Relaxed structures from a DFT study of a free-standing (111) film of 2 cation layers cut from polar orthorhombic (Pca21) HfO2; polar axis c, 1×2 cell, with 1 × (O²⁻ added on the positive face and O²⁻ taken off on the negative face) per 90 Å² cell, faces named by its polarization as cut

They can include metastable forms, forms that only their symmetry keeps from distorting, and reference structures, such as a clean host or a free molecule. Many lattices were held, and may come from another functional. Learned potentials proposed many of the starting structures, and made any amorphous part.

A film (16 Hf and 32 O atoms), relaxed in r2SCAN+rVV10:
48
Lattice="7.1084 0 0 7.0753 12.638 0 0 0 19.3" pbc="T T F"
O 12.219 9.908 6.994
O 8.068 12.446 7.139
O 4.592 6.31 7.256
O 3.564 2.797 7.354
O 8.634 5.644 7.387
O 7.286 8.806 7.577
O 12.294 12.316 7.6
O 6.833 2.538 7.906
Hf 6.866 10.965 7.883
Hf 3.427 4.829 7.984
Hf 5.287 8.069 8.042
Hf 4.924 1.619 8.177
O 10.376 8.766 8.235
Hf 10.904 10.848 8.35
Hf 8.687 7.587 8.379
Hf 1.314 1.213 8.458
Hf 7.164 4.581 8.498
O 3.181 0.298 8.852
O 6.849 6.595 8.942
O 5.059 4.219 9.094
O 8.663 10.61 9.076
O 8.909 3.728 9.197
O 12.692 10.168 9.319
O 10.048 6.237 9.439
O 6.995 0.15 9.455
O 4.739 1.865 10.13
O 5.078 7.86 10.135
O 8.362 8.122 10.37
O 6.99 4.645 10.541
O 10.762 10.976 10.5
O 1.72 1.56 10.599
Hf 3.494 0.341 10.987
Hf 8.858 10.124 10.996
Hf 5.193 3.628 11.113
Hf 6.786 6.756 11.086
Hf 8.618 3.544 11.238
Hf 10.374 6.854 11.278
Hf 12.356 9.579 11.27
Hf 7.11 0.295 11.433
O 6.957 10.756 11.496
O 4.923 5.706 11.667
O 6.852 2.521 11.9
O 3.371 3.386 11.912
O 8.735 5.82 11.858
O 10.411 8.848 11.89
O 5.184 0.091 12.011
O 8.965 12.093 11.957
O 6.305 8.22 12.306

A film (16 Hf and 32 O atoms), relaxed in r2SCAN+rVV10:
48
Lattice="7.1084 0 0 7.0753 12.638 0 0 0 19.8" pbc="T T F"
O 9.363 7.495 6.986
O 8.158 5.046 7.095
Hf 9.996 5.776 7.399
O 6.799 1.336 7.53
O 5 6.361 7.654
O 8.535 11.874 7.664
O 5.077 3.631 7.808
O 6.936 9.121 7.788
O 3.167 1.052 7.976
O 12.188 11.904 8.034
Hf 5.022 1.687 8.297
Hf 6.554 4.929 8.254
O 10.729 9.273 8.329
Hf 6.87 11.078 8.535
Hf 10.308 11.286 8.467
Hf 1.292 1.288 8.649
Hf 5.321 8.168 8.646
Hf 8.704 8.219 8.769
O 7.975 3.298 8.969
O 9.656 6.272 9.229
O 7.067 7.005 9.335
O 8.605 10.145 9.483
O 7.257 12.628 9.891
O 5.78 9.928 9.959
O 4.833 1.908 10.264
O 6.389 4.639 10.31
O 4.752 7.315 10.384
O 10.363 11.712 10.401
O 1.943 1.675 10.7
O 3.198 4.244 10.82
Hf 8.298 3.656 10.898
O 9.256 8.162 10.925
Hf 10.252 6.296 11.185
Hf 6.485 6.633 11.393
Hf 9.329 10.156 11.45
Hf 5.005 3.551 11.592
Hf 0.398 0.484 11.843
Hf 3.747 0.707 11.778
O 8.317 5.64 11.779
Hf 5.728 10.148 11.913
O 6.955 2.573 12.018
O 7.627 10.91 12.139
O 12.617 12.366 12.174
O 4.899 5.584 12.264
O 6.488 8.342 12.331
O 10.956 9.943 12.512
O 2.135 0.124 12.754
O 4.129 2.345 12.814

A film (16 Hf and 32 O atoms), relaxed in r2SCAN+rVV10:
48
Lattice="7.1084 0 0 7.0753 12.638 0 0 0 19.9" pbc="T T F"
O 9.36 11 6.976
O 2.909 3.418 7.313
O 12.754 11.545 7.442
O 9.016 6.452 7.51
O 0.641 0.572 7.563
O 10.77 8.621 8.04
O 7.123 8.973 7.967
Hf 7.679 11.05 7.978
Hf 1.49 2.337 8.126
O 5.008 5.98 8.087
Hf 10.951 10.731 8.15
O 6.562 2.8 8.186
Hf 3.1 5.148 8.35
Hf 5.869 0.76 8.557
Hf 8.784 7.948 8.778
Hf 5.462 7.977 8.828
O 3.922 0.033 8.981
Hf 6.399 4.703 9.114
O 8.502 4.146 9.304
O 9.154 10.272 9.407
O 7.052 6.595 9.503
O 12.237 9.962 9.67
O 6.994 12.128 9.671
O 4.505 4.162 9.786
O 9.867 6.639 9.947
O 2.008 1.761 9.951
O 5.551 1.436 10.488
O 5.009 7.7 10.748
O 7.692 8.593 10.695
Hf 3.584 0.576 10.954
O 6.753 4.287 11.142
Hf 8.618 3.216 11.314
Hf 8.767 10.12 11.418
O 9.032 12.155 11.541
Hf 6.896 0.108 11.574
Hf 4.727 3.848 11.7
Hf 12.357 9.741 11.692
Hf 10.401 6.777 11.849
Hf 6.786 6.967 11.82
O 11.939 11.893 11.848
O 2.837 4.684 11.855
O 3.458 2.274 12.052
O 10.374 9.133 12.105
O 7.024 10.781 12.233
O 7.559 1.86 12.322
O 5.037 5.74 12.451
O 8.584 6.82 12.623
O 6.041 8.378 12.924
